Relaxed structures from a DFT study of MoO2Cl2 adsorbed on amorphous InGaZnO4 with 6.9 OH per nm²

They can include metastable forms and reference structures, such as a clean host or a free molecule. Learned potentials proposed many of the starting structures, and made any amorphous part.

A slab (Cl2Ga12H14In12MoO57Zn12), relaxed in r2SCAN+rVV10 with the first 49 atoms held:
110
Lattice="10.829 0 0 0.3179 10.7511 0 0 0 33" pbc="T T F"
H 6.159 1.301 5.038
H 9.985 6.903 5
O 6.706 1.677 5.732
H 1.831 8.44 5.737
O 10.09 6.826 5.95
H 6.772 5.285 6.134
O 8.868 9.608 6.05
O 2.513 8.651 6.381
H 3.297 10.146 6.561
Zn 3.717 7.121 6.902
Zn 6.086 3.032 7.03
O 6.423 4.947 6.963
O 2.601 5.678 7.016
In 7.698 0.346 7.124
Zn 0.766 6.134 7.088
Ga 9.493 8.29 7.071
O 3.888 10.652 7.162
O 5.386 7.717 7.442
O 4.489 2.702 8.114
O 0.259 7.92 8.051
O 1.716 3.176 8.243
Zn 1.709 9.127 8.236
Ga 4.83 9.322 8.173
O 7.258 2.042 8.269
In 2.622 1.39 8.402
H 9.552 5.044 8.396
O 10.501 5.272 8.447
O 8.415 7.617 8.45
O 6.345 10.305 8.376
In 3.377 4.463 8.578
In 6.727 6.307 8.645
O 9.246 10.389 8.787
O 0.994 0.127 8.881
O 3.435 8.629 9.243
In 5.629 1.426 9.6
O 8.09 4.944 9.619
O 4.987 5.459 9.582
Ga 10.218 0.599 9.681
O 9.913 2.411 9.734
Zn 8.079 2.971 9.749
In 10.23 7.105 9.838
In 7.68 9.351 9.783
In 0.573 3.853 9.89
O 3.678 0.929 10.12
O 2.184 5.177 10.183
Zn 4.381 7.154 10.381
O 6.287 7.765 10.385
O 6.467 2.804 10.964
Zn 2.419 8.977 10.968
O 0.582 8.512 10.835
O 6.562 0.063 11.043
O 10.431 5.534 11.201
Zn 5.698 4.594 11.277
O 8.793 8.291 11.283
O 1.5 2.345 11.374
Ga 8.687 5.018 11.411
O 9.984 0.306 11.497
Ga 2.914 1.213 11.779
O 3.258 7.366 11.876
Ga 10.239 9.282 12.048
O 8.941 3.353 12.138
O 7.17 5.718 12.199
Ga 7.133 7.596 12.158
In 2.211 5.499 12.252
O 2.849 10.236 12.352
In 10.668 2.039 12.611
O 4.188 4.666 12.587
In 6.407 1.188 12.69
O 4.325 1.698 12.896
O 5.821 8.548 13.162
Zn 3.958 8.625 13.199
O 0.961 4.147 13.601
O 1.088 6.727 13.602
Ga 4.68 3.339 13.693
O 8.159 7.875 13.815
O 10.703 9.505 13.762
O 6.504 2.954 13.927
Ga 8.3 3.346 13.884
Zn 1.667 10.203 13.996
H 1.592 7.434 14.071
O 1.152 1.319 14.22
O 9.281 1.849 14.205
O 6.691 0.046 14.557
O 9.08 4.845 14.581
O 2.633 8.628 14.631
Ga 10.965 5.557 14.707
Ga 6.747 8.785 14.758
Ga 8.369 6.469 14.991
In 1.718 3.029 15.241
O 3.803 3.333 15.341
Zn 10.051 8.775 15.377
H 3.034 8.677 15.506
O 6.672 6.809 15.62
Zn 10.179 1.138 15.711
O 9.995 6.9 15.743
H 4.318 2.729 15.929
O 1.191 4.919 16.142
O 8.08 9.287 16.189
Cl 5.067 9.357 16.289
Mo 6.763 0.565 16.392
O 8.192 1.493 16.547
O 5.481 1.682 16.537
H 6.348 6.622 16.506
O 10.921 10.152 16.467
O 0.573 2.258 16.857
H 0.736 4.864 16.988
H 7.97 8.848 17.043
H 1.039 1.63 17.419
H 10.71 10.107 17.404
Cl 7.099 10.552 18.625

A slab (Cl2Ga12H14In12MoO57Zn12), relaxed in r2SCAN+rVV10 with the first 49 atoms held:
110
Lattice="10.829 0 0 0.3179 10.7511 0 0 0 33" pbc="T T F"
H 6.159 1.301 5.038
H 9.985 6.903 5
O 6.706 1.677 5.732
H 1.831 8.44 5.737
O 10.09 6.826 5.95
H 6.772 5.285 6.134
O 8.868 9.608 6.05
O 2.513 8.651 6.381
H 3.297 10.146 6.561
Zn 3.717 7.121 6.902
Zn 6.086 3.032 7.03
O 6.423 4.947 6.963
O 2.601 5.678 7.016
In 7.698 0.346 7.124
Zn 0.766 6.134 7.088
Ga 9.493 8.29 7.071
O 3.888 10.652 7.162
O 5.386 7.717 7.442
O 4.489 2.702 8.114
O 0.259 7.92 8.051
O 1.716 3.176 8.243
Zn 1.709 9.127 8.236
Ga 4.83 9.322 8.173
O 7.258 2.042 8.269
In 2.622 1.39 8.402
H 9.552 5.044 8.396
O 10.501 5.272 8.447
O 8.415 7.617 8.45
O 6.345 10.305 8.376
In 3.377 4.463 8.578
In 6.727 6.307 8.645
O 9.246 10.389 8.787
O 0.994 0.127 8.881
O 3.435 8.629 9.243
In 5.629 1.426 9.6
O 8.09 4.944 9.619
O 4.987 5.459 9.582
Ga 10.218 0.599 9.681
O 9.913 2.411 9.734
Zn 8.079 2.971 9.749
In 10.23 7.105 9.838
In 7.68 9.351 9.783
In 0.573 3.853 9.89
O 3.678 0.929 10.12
O 2.184 5.177 10.183
Zn 4.381 7.154 10.381
O 6.287 7.765 10.385
O 6.467 2.804 10.964
Zn 2.419 8.977 10.968
O 0.563 8.518 10.864
O 6.566 0.07 10.957
O 1.551 2.365 11.137
O 10.403 5.541 11.211
Zn 5.665 4.562 11.277
Ga 8.68 4.981 11.428
O 8.772 8.322 11.428
O 9.967 0.352 11.517
Ga 2.905 1.194 11.88
O 3.276 7.303 11.901
Ga 7.126 7.569 12.089
Ga 10.272 9.351 12.063
O 8.943 3.322 12.208
O 7.195 5.729 12.227
In 2.291 5.423 12.279
O 3.052 10.106 12.325
In 10.764 2.156 12.456
In 6.5 1.209 12.606
O 4.293 4.656 12.69
O 4.437 1.718 12.898
O 5.961 8.482 13.167
Zn 4.064 8.596 13.169
O 1.612 1.29 13.478
O 0.963 4.024 13.515
Ga 4.82 3.304 13.812
O 1.169 6.57 13.789
O 10.768 9.559 13.822
O 7.815 10.673 13.93
O 6.65 2.841 14.01
Ga 8.428 3.304 14.001
H 5.625 5.833 14.172
Zn 1.851 10.238 14.2
H 1.699 7.238 14.278
O 8.209 7.725 14.343
O 9.734 2.063 14.44
O 9.065 4.934 14.618
Ga 6.984 9.178 14.564
Ga 10.975 5.266 14.724
O 2.849 8.622 14.718
Zn 9.217 0.292 14.813
O 6.012 5.508 14.998
Zn 10.007 8.293 15.046
In 1.599 2.546 15.09
Ga 7.705 6.133 15.127
O 3.671 3.218 15.297
H 3.319 8.663 15.56
H 3.782 3.971 15.89
O 1.268 0.664 15.971
O 10.535 6.73 16.03
O 5.866 9.132 15.966
O 0.902 4.216 16.148
O 9.28 9.734 16.219
H 6.274 9.432 16.783
H 1.454 0.412 16.88
O 8.145 6.315 16.949
H 0.496 4.258 17.026
H 9.796 9.856 17.026
Mo 9.712 6.688 17.741
Cl 0.588 8.35 18.166
O 10.294 5.24 18.369
Cl 8.64 7.727 19.497

A slab (Cl2Ga12H14In12MoO57Zn12), relaxed in r2SCAN+rVV10 with the first 49 atoms held:
110
Lattice="10.829 0 0 0.3179 10.7511 0 0 0 33" pbc="T T F"
H 6.159 1.301 5.038
H 9.985 6.903 5
O 6.706 1.677 5.732
H 1.831 8.44 5.737
O 10.09 6.826 5.95
H 6.772 5.285 6.134
O 8.868 9.608 6.05
O 2.513 8.651 6.381
H 3.297 10.146 6.561
Zn 3.717 7.121 6.902
Zn 6.086 3.032 7.03
O 6.423 4.947 6.963
O 2.601 5.678 7.016
In 7.698 0.346 7.124
Zn 0.766 6.134 7.088
Ga 9.493 8.29 7.071
O 3.888 10.652 7.162
O 5.386 7.717 7.442
O 4.489 2.702 8.114
O 0.259 7.92 8.051
O 1.716 3.176 8.243
Zn 1.709 9.127 8.236
Ga 4.83 9.322 8.173
O 7.258 2.042 8.269
In 2.622 1.39 8.402
H 9.552 5.044 8.396
O 10.501 5.272 8.447
O 8.415 7.617 8.45
O 6.345 10.305 8.376
In 3.377 4.463 8.578
In 6.727 6.307 8.645
O 9.246 10.389 8.787
O 0.994 0.127 8.881
O 3.435 8.629 9.243
In 5.629 1.426 9.6
O 8.09 4.944 9.619
O 4.987 5.459 9.582
Ga 10.218 0.599 9.681
O 9.913 2.411 9.734
Zn 8.079 2.971 9.749
In 10.23 7.105 9.838
In 7.68 9.351 9.783
In 0.573 3.853 9.89
O 3.678 0.929 10.12
O 2.184 5.177 10.183
Zn 4.381 7.154 10.381
O 6.287 7.765 10.385
O 6.467 2.804 10.964
Zn 2.419 8.977 10.968
O 0.561 8.511 10.876
O 6.593 0.073 10.989
O 1.526 2.352 11.119
O 10.393 5.54 11.206
Zn 5.659 4.554 11.281
Ga 8.676 4.975 11.436
O 8.764 8.324 11.445
O 9.956 0.345 11.519
Ga 2.885 1.191 11.863
O 3.304 7.315 11.9
Ga 7.122 7.538 12.049
Ga 10.287 9.341 12.087
O 8.918 3.318 12.211
O 7.181 5.714 12.241
In 2.313 5.424 12.284
O 3.048 10.111 12.319
In 10.753 2.173 12.473
In 6.515 1.238 12.626
O 4.285 4.624 12.681
O 4.443 1.666 12.856
O 5.982 8.42 13.181
Zn 4.062 8.607 13.167
O 1.648 1.357 13.465
O 0.984 4.048 13.546
O 1.263 6.603 13.739
Ga 4.733 3.237 13.774
O 10.766 9.658 13.832
O 6.602 2.931 13.997
Ga 8.403 3.353 14.017
O 7.274 0.014 14.21
H 1.812 7.287 14.182
Zn 1.837 10.344 14.212
H 6.338 5.892 14.306
O 9.677 2.047 14.412
O 8.446 7.947 14.507
Ga 7.023 9.073 14.545
O 9.144 4.884 14.648
O 2.795 8.716 14.672
Zn 9.136 0.275 14.773
Ga 0.237 5.352 14.759
In 1.567 2.58 15.121
O 6.59 5.995 15.238
O 3.668 3.097 15.287
Zn 10.339 8.426 15.264
Ga 8.495 6.386 15.539
H 3.111 8.582 15.57
O 3.942 6.446 15.67
O 10.363 6.679 15.92
O 1.404 0.695 16.026
H 3.937 3.635 16.049
O 5.894 8.594 15.984
O 1 4.287 16.188
O 9.986 10.042 16.373
H 0.622 0.468 16.548
Mo 5.251 6.628 16.723
H 5.766 9.218 16.707
H 0.601 4.381 17.058
H 9.403 9.925 17.128
Cl 5.184 4.524 17.707
Cl 7.77 6.719 17.696
O 4.692 7.586 18.001

A slab (Cl2Ga12H14In12MoO57Zn12), relaxed in r2SCAN+rVV10 with the first 49 atoms held:
110
Lattice="10.829 0 0 0.3179 10.7511 0 0 0 33" pbc="T T F"
H 6.159 1.301 5.038
H 9.985 6.903 5
O 6.706 1.677 5.732
H 1.831 8.44 5.737
O 10.09 6.826 5.95
H 6.772 5.285 6.134
O 8.868 9.608 6.05
O 2.513 8.651 6.381
H 3.297 10.146 6.561
Zn 3.717 7.121 6.902
Zn 6.086 3.032 7.03
O 6.423 4.947 6.963
O 2.601 5.678 7.016
In 7.698 0.346 7.124
Zn 0.766 6.134 7.088
Ga 9.493 8.29 7.071
O 3.888 10.652 7.162
O 5.386 7.717 7.442
O 4.489 2.702 8.114
O 0.259 7.92 8.051
O 1.716 3.176 8.243
Zn 1.709 9.127 8.236
Ga 4.83 9.322 8.173
O 7.258 2.042 8.269
In 2.622 1.39 8.402
H 9.552 5.044 8.396
O 10.501 5.272 8.447
O 8.415 7.617 8.45
O 6.345 10.305 8.376
In 3.377 4.463 8.578
In 6.727 6.307 8.645
O 9.246 10.389 8.787
O 0.994 0.127 8.881
O 3.435 8.629 9.243
In 5.629 1.426 9.6
O 8.09 4.944 9.619
O 4.987 5.459 9.582
Ga 10.218 0.599 9.681
O 9.913 2.411 9.734
Zn 8.079 2.971 9.749
In 10.23 7.105 9.838
In 7.68 9.351 9.783
In 0.573 3.853 9.89
O 3.678 0.929 10.12
O 2.184 5.177 10.183
Zn 4.381 7.154 10.381
O 6.287 7.765 10.385
O 6.467 2.804 10.964
Zn 2.419 8.977 10.968
O 0.559 8.521 10.867
O 6.565 0.069 10.963
O 1.557 2.368 11.133
O 10.4 5.541 11.207
Zn 5.661 4.554 11.257
Ga 8.677 4.981 11.428
O 8.763 8.324 11.437
O 9.97 0.352 11.517
Ga 2.92 1.201 11.889
O 3.274 7.297 11.901
Ga 7.119 7.568 12.093
Ga 10.266 9.352 12.066
O 8.955 3.333 12.223
O 7.182 5.728 12.204
In 2.291 5.41 12.271
O 3.068 10.104 12.323
In 10.774 2.151 12.459
In 6.509 1.207 12.616
O 4.282 4.636 12.655
O 4.452 1.734 12.913
O 5.95 8.474 13.197
Zn 4.05 8.588 13.174
O 1.628 1.291 13.469
O 0.964 4.001 13.513
O 1.118 6.548 13.748
Ga 4.858 3.336 13.821
O 10.744 9.539 13.829
O 7.829 10.658 13.937
O 6.678 2.83 14.018
Ga 8.454 3.301 14.019
H 5.669 5.774 13.957
H 1.63 7.258 14.202
Zn 1.826 10.239 14.193
O 8.182 7.659 14.348
O 9.746 2.046 14.438
Ga 7.005 9.16 14.567
O 9.07 4.947 14.655
Ga 10.967 5.238 14.706
O 2.774 8.575 14.668
Zn 9.234 0.279 14.844
O 5.953 5.469 14.83
Zn 9.909 8.275 15.029
In 1.643 2.545 15.091
Ga 7.646 6.076 15.177
O 3.696 3.249 15.299
H 3.061 8.575 15.589
O 1.367 0.65 15.932
H 3.84 3.984 15.908
O 0.786 4.157 16.137
O 10.693 6.83 16.081
O 6.325 9.333 16.214
O 9.571 9.747 16.307
H 6.299 8.498 16.697
H 8.751 9.702 16.815
H 1.355 0.366 16.85
H 0.997 4.522 17.01
Cl 7.678 6.329 17.338
O 1.794 8.51 17.398
Mo 0.612 7.33 17.686
O 1.408 5.93 18.224
Cl 10.072 8.066 19.32

A slab (Cl2Ga12H14In12MoO57Zn12), relaxed in r2SCAN+rVV10 with the first 49 atoms held:
110
Lattice="10.829 0 0 0.3179 10.7511 0 0 0 33" pbc="T T F"
H 6.159 1.301 5.038
H 9.985 6.903 5
O 6.706 1.677 5.732
H 1.831 8.44 5.737
O 10.09 6.826 5.95
H 6.772 5.285 6.134
O 8.868 9.608 6.05
O 2.513 8.651 6.381
H 3.297 10.146 6.561
Zn 3.717 7.121 6.902
Zn 6.086 3.032 7.03
O 6.423 4.947 6.963
O 2.601 5.678 7.016
In 7.698 0.346 7.124
Zn 0.766 6.134 7.088
Ga 9.493 8.29 7.071
O 3.888 10.652 7.162
O 5.386 7.717 7.442
O 4.489 2.702 8.114
O 0.259 7.92 8.051
O 1.716 3.176 8.243
Zn 1.709 9.127 8.236
Ga 4.83 9.322 8.173
O 7.258 2.042 8.269
In 2.622 1.39 8.402
H 9.552 5.044 8.396
O 10.501 5.272 8.447
O 8.415 7.617 8.45
O 6.345 10.305 8.376
In 3.377 4.463 8.578
In 6.727 6.307 8.645
O 9.246 10.389 8.787
O 0.994 0.127 8.881
O 3.435 8.629 9.243
In 5.629 1.426 9.6
O 8.09 4.944 9.619
O 4.987 5.459 9.582
Ga 10.218 0.599 9.681
O 9.913 2.411 9.734
Zn 8.079 2.971 9.749
In 10.23 7.105 9.838
In 7.68 9.351 9.783
In 0.573 3.853 9.89
O 3.678 0.929 10.12
O 2.184 5.177 10.183
Zn 4.381 7.154 10.381
O 6.287 7.765 10.385
O 6.467 2.804 10.964
Zn 2.419 8.977 10.968
O 0.553 8.525 10.873
O 6.58 0.076 10.979
O 1.537 2.353 11.127
O 10.403 5.527 11.191
Zn 5.677 4.566 11.28
Ga 8.681 4.986 11.416
O 9.958 0.331 11.527
O 8.754 8.307 11.472
Ga 2.906 1.2 11.888
O 3.302 7.326 11.906
Ga 7.088 7.531 12.065
Ga 10.27 9.325 12.107
O 8.953 3.34 12.221
In 2.329 5.434 12.243
O 7.199 5.711 12.213
O 3.067 10.111 12.323
In 10.748 2.141 12.446
In 6.48 1.224 12.633
O 4.261 4.62 12.618
O 4.427 1.732 12.936
O 6.007 8.467 13.184
Zn 4.086 8.604 13.193
O 1.6 1.307 13.47
O 1.008 4.044 13.493
O 1.02 6.628 13.512
Ga 4.8 3.359 13.818
O 10.72 9.564 13.88
O 6.636 2.898 14.005
Ga 8.409 3.375 14.002
H 1.529 7.301 14.007
O 7.744 10.724 14.071
Zn 1.833 10.272 14.221
O 9.718 2.126 14.456
Ga 10.935 5.309 14.545
O 9.058 5.032 14.603
Ga 6.942 9.17 14.615
O 2.8 8.629 14.691
Zn 9.212 0.322 14.779
O 8.25 7.823 14.775
In 1.591 2.594 15.077
O 6.108 5.554 15.099
O 3.616 3.346 15.281
Zn 10.041 8.391 15.329
Ga 7.783 6.162 15.45
H 3.273 8.7 15.531
H 3.577 4.215 15.725
H 5.48 5.983 15.694
O 5.683 9.146 15.912
O 1.458 0.714 15.987
O 11.016 6.814 15.96
O 0.68 4.239 16.147
O 2.972 5.89 16.326
O 9.855 10.016 16.402
H 5.716 9.867 16.544
H 0.902 0.487 16.739
H 10.756 4.03 16.716
Mo 1.606 6.55 17.124
H 9.211 9.994 17.114
Cl 8.278 6.101 17.576
O 2.048 8.092 17.632
Cl 1.122 5.442 19.043

A slab (Ga12H14In12O55Zn12), relaxed in r2SCAN+rVV10 with the first 49 atoms held:
105
Lattice="10.829 0 0 0.3179 10.7511 0 0 0 29" pbc="T T F"
H 6.159 1.301 5.038
H 9.985 6.903 5
O 6.706 1.677 5.732
H 1.831 8.44 5.737
O 10.09 6.826 5.95
H 6.772 5.285 6.134
O 8.868 9.608 6.05
O 2.513 8.651 6.381
H 3.297 10.146 6.561
Zn 3.717 7.121 6.902
Zn 6.086 3.032 7.03
O 6.423 4.947 6.963
O 2.601 5.678 7.016
In 7.698 0.346 7.124
Zn 0.766 6.134 7.088
Ga 9.493 8.29 7.071
O 3.888 10.652 7.162
O 5.386 7.717 7.442
O 4.489 2.702 8.114
O 0.259 7.92 8.051
O 1.716 3.176 8.243
Zn 1.709 9.127 8.236
Ga 4.83 9.322 8.173
O 7.258 2.042 8.269
In 2.622 1.39 8.402
H 9.552 5.044 8.396
O 10.501 5.272 8.447
O 8.415 7.617 8.45
O 6.345 10.305 8.376
In 3.377 4.463 8.578
In 6.727 6.307 8.645
O 9.246 10.389 8.787
O 0.994 0.127 8.881
O 3.435 8.629 9.243
In 5.629 1.426 9.6
O 8.09 4.944 9.619
O 4.987 5.459 9.582
Ga 10.218 0.599 9.681
O 9.913 2.411 9.734
Zn 8.079 2.971 9.749
In 10.23 7.105 9.838
In 7.68 9.351 9.783
In 0.573 3.853 9.89
O 3.678 0.929 10.12
O 2.184 5.177 10.183
Zn 4.381 7.154 10.381
O 6.287 7.765 10.385
O 6.467 2.804 10.964
Zn 2.419 8.977 10.968
O 0.568 8.554 10.773
O 6.609 0.112 10.97
O 10.423 5.54 11.216
Zn 5.695 4.593 11.282
O 1.494 2.357 11.421
Ga 8.678 5.011 11.428
O 8.783 8.31 11.392
O 9.982 0.353 11.53
Ga 2.926 1.222 11.772
O 3.221 7.339 11.858
Ga 10.283 9.327 12.026
O 8.888 3.333 12.168
O 7.168 5.747 12.2
Ga 7.136 7.603 12.164
In 2.214 5.459 12.27
O 2.883 10.234 12.322
O 4.188 4.671 12.603
In 6.471 1.221 12.661
In 10.642 2.107 12.662
O 4.335 1.7 12.889
O 5.844 8.664 12.95
Zn 3.997 8.539 13.155
O 0.93 4.13 13.604
Ga 4.675 3.328 13.695
O 10.915 9.341 13.704
O 1.243 6.658 13.762
Ga 8.262 3.456 13.938
O 6.484 3.041 13.961
Zn 1.825 10.128 13.989
H 1.709 7.373 14.231
O 8.006 7.942 14.174
O 7.033 0.129 14.293
O 1.076 1.206 14.269
O 9.027 5.043 14.442
O 9.458 2.208 14.465
Ga 6.658 9.247 14.522
Ga 10.892 5.568 14.722
O 2.941 8.732 14.764
Zn 9.838 8.708 15.112
In 1.586 2.963 15.253
O 3.703 3.28 15.323
Ga 8.273 6.492 15.3
H 3.622 8.868 15.451
H 8.595 10.673 15.508
Zn 10.266 0.955 15.641
O 10.018 6.935 15.802
O 5.537 8.895 15.91
H 4.198 2.789 15.988
O 9.354 10.329 16.052
O 0.966 4.757 16.195
O 6.806 6.265 16.319
H 5.75 8.012 16.254
O 0.63 1.943 16.892
H 0.493 4.733 17.031
H 6.952 5.751 17.116
H 1.15 1.386 17.479
